Relaxed structures: Hg0.4375Cd0.5625S/Hg0.0625Cd0.9375S on InP(001)

Each layer is strained to the substrate's lattice, and an alloy is one quasirandom cell.

A superlattice of the two layers (Cd36Hg12S48), relaxed in r2SCAN:
96
Lattice="8.3226 0 0 0 8.3226 0 0 0 35.1474" pbc="T T T"
Cd 4.163 0.001 0.734
Cd 4.164 4.162 0.733
Hg 8.317 4.164 0.745
Hg 8.318 8.321 0.746
S 2.096 4.177 2.207
S 6.224 4.161 2.218
S 2.096 8.311 2.21
S 6.224 8.321 2.22
Hg 2.093 2.084 3.681
Cd 6.244 2.08 3.668
Cd 2.083 6.244 3.683
Cd 6.237 6.241 3.674
S 8.311 2.094 5.14
S 4.162 6.242 5.142
S 8.32 6.22 5.124
S 4.187 2.082 5.159
Cd 4.168 4.166 6.607
Cd 8.321 4.161 6.613
Cd 4.164 8.319 6.6
Hg 8.314 8.314 6.601
S 2.091 0 8.065
S 2.084 4.161 8.055
S 6.243 4.179 8.07
S 6.225 8.309 8.082
Hg 2.086 2.083 9.55
Hg 6.234 2.086 9.545
Hg 2.094 6.239 9.552
Cd 6.241 6.24 9.551
S 4.16 2.082 11.049
S 8.321 2.081 11.027
S 4.182 6.243 11.035
S 8.315 6.243 11.011
Cd 4.163 4.167 12.492
Hg 8.316 4.167 12.51
Cd 4.162 8.319 12.493
Hg 8.316 8.318 12.511
S 2.096 4.181 13.966
S 6.221 4.163 13.982
S 2.096 8.308 13.97
S 6.221 8.32 13.984
Hg 2.093 2.084 15.437
Cd 6.243 2.08 15.43
Cd 2.082 6.244 15.448
Cd 6.236 6.242 15.442
S 4.183 2.082 16.92
S 8.313 2.095 16.898
S 4.16 6.24 16.908
S 8.32 6.226 16.89
Cd 0 4.164 18.374
Cd 4.162 4.165 18.371
Cd 4.16 8.318 18.363
Hg 8.32 8.321 18.368
S 2.08 4.161 19.826
S 6.243 4.162 19.829
S 2.094 8.321 19.839
S 6.225 8.32 19.843
Cd 2.079 2.084 21.287
Cd 6.242 2.084 21.288
Cd 2.079 6.237 21.289
Cd 6.243 6.237 21.292
S 0 2.08 22.744
S 4.16 2.081 22.744
S 0 6.241 22.747
S 4.16 6.24 22.746
Cd 0 0 24.201
Cd 4.16 0 24.2
Cd 0 4.16 24.202
Cd 4.161 4.16 24.201
S 2.08 0 25.659
S 6.241 0 25.659
S 2.081 4.161 25.658
S 6.241 4.161 25.658
Cd 2.083 2.08 27.115
Cd 6.239 2.08 27.115
Cd 2.083 6.242 27.116
Cd 6.239 6.242 27.115
S 0 2.097 28.566
S 4.161 2.082 28.575
S 0 6.225 28.567
S 4.161 6.24 28.576
Hg 0 0 30.039
Cd 4.161 0 30.027
Cd 0 4.161 30.047
Cd 4.16 4.161 30.036
S 2.099 0.001 31.51
S 6.223 0.001 31.508
S 2.083 4.16 31.498
S 6.238 4.16 31.497
Cd 2.088 2.084 32.962
Cd 6.234 2.084 32.96
Cd 2.089 6.238 32.958
Cd 6.233 6.239 32.956
S 4.161 2.081 34.428
S 8.322 2.081 34.403
S 4.162 6.242 34.425
S 8.321 6.243 34.396
